Relaxed surfaces of La9Bi9Co2 (I4/mmm)

Miller indices refer to the conventional cell with roughly a = 14.0 Å, c = 6.5 Å. A slab's termination, or an adsorbate's site, needn't be the most stable one. Unless it was free, the lattice is the bulk crystal's, which may come from another functional.

A (110) slab (18 Bi, 4 Co and 18 La atoms, net moment 4.9 μB), relaxed in PBEsol with the first 14 atoms held:
40
Lattice="6.5491 0 0 3.2746 9.9144 0 0 0 32.2319" pbc="T T F"
Co 1.637 4.957 12.777
Co 4.912 4.957 12.777
Bi 0 0 14.416
La 3.275 0 14.416
Bi 3.275 3.38 14.355
Bi 6.549 6.535 14.355
La 6.549 3.237 14.497
La 3.275 6.677 14.497
La 0 0 17.734
Bi 3.275 0 17.734
La 3.275 3.318 17.734
Bi 6.549 3.319 17.734
Bi 3.275 6.596 17.734
La 6.549 6.596 17.734
Bi 3.275 3.311 7.685
Bi 6.549 6.603 7.685
Bi 0 0 7.858
La 6.549 3.32 7.935
La 3.275 6.594 7.935
La 3.275 0 7.962
La 3.275 3.249 11.026
La 6.549 6.666 11.026
La 0 0 11.161
Bi 3.275 0 11.17
Bi 6.549 3.373 11.217
Bi 3.275 6.541 11.217
Bi 0 0 21.012
La 3.275 0 21.048
La 6.549 3.249 20.962
La 3.275 6.665 20.962
Bi 3.275 3.376 21.137
Bi 6.549 6.538 21.137
Co 1.637 4.957 22.755
Co 4.912 4.957 22.755
La 0 0 24.156
Bi 6.549 3.364 24.286
Bi 3.275 6.551 24.286
Bi 3.275 0 24.391
La 3.275 3.251 24.387
La 6.549 6.664 24.387

A (210) slab (36 Bi, 8 Co and 36 La atoms, net moment 8.6 μB), relaxed in PBEsol with the first 41 atoms held:
80
Lattice="6.5491 0 0 0 31.3521 0 0 0 30.3439" pbc="T T F"
La 3.275 24.122 12.03
Bi 0 13.538 12.082
Bi 3.275 20.949 12.937
La 0 0.013 13.028
Bi 3.275 0.013 13.028
La 0 10.365 12.99
Bi 3.275 10.546 13.08
La 0 20.859 13.118
Bi 0 7.32 14.091
La 3.275 7.32 14.09
Co 1.637 12.541 14.078
Co 4.912 12.541 14.078
Bi 0 17.762 14.064
La 3.275 17.762 14.065
Bi 0 28.217 14.078
La 3.275 28.217 14.078
La 0 4.223 15.037
Bi 3.275 14.536 15.075
La 0 25.069 15.127
Bi 3.275 25.068 15.127
Bi 3.275 4.133 15.218
La 0 14.717 15.166
La 3.275 0.959 16.125
Bi 0 11.543 16.073
Bi 0 1.14 16.215
Bi 0 21.96 16.163
La 3.275 21.959 16.163
La 3.275 11.453 16.253
Co 1.637 3.135 17.213
Co 4.912 3.135 17.213
La 0 8.356 17.2
Bi 3.275 8.356 17.199
La 0 18.811 17.213
Bi 3.275 18.811 17.213
La 0 29.266 17.226
Bi 3.275 29.266 17.226
Bi 0 5.13 18.21
La 3.275 26.17 18.172
La 3.275 5.311 18.301
Bi 0 15.663 18.262
La 3.275 15.663 18.262
Bi 0 26.156 7.865
La 3.275 25.988 8.119
La 0 22.977 8.642
Bi 3.275 22.864 9.028
Bi 0 19.747 9.785
La 3.275 19.804 9.966
Co 1.168 21.971 10.792
Co 5.381 21.971 10.792
Bi 3.275 16.699 10.908
Bi 3.275 27.292 10.945
La 0 27.043 10.955
Bi 3.275 6.164 11.054
La 0 16.744 11.09
La 0 6.021 11.18
Bi 0 2.98 11.849
La 3.275 13.628 11.963
Bi 0 24.042 12.043
La 3.275 3.097 12.127
Bi 0 26.103 18.365
Bi 3.275 2.14 19.229
La 0 12.551 19.174
La 0 23.063 19.265
Bi 3.275 12.653 19.423
Bi 3.275 22.871 19.353
La 0 2.044 19.476
La 3.275 9.472 20.189
La 3.275 30.247 20.21
Bi 0 9.491 20.288
Bi 0 30.27 20.361
Co 2.095 25.043 20.499
Co 4.454 25.043 20.499
La 0 6.363 21.241
La 0 27.225 21.373
Bi 3.275 6.495 21.482
Bi 3.275 27.258 21.536
La 3.275 3.477 22.228
Bi 0 24.161 22.248
Bi 0 3.392 22.461
La 3.275 24.018 22.493
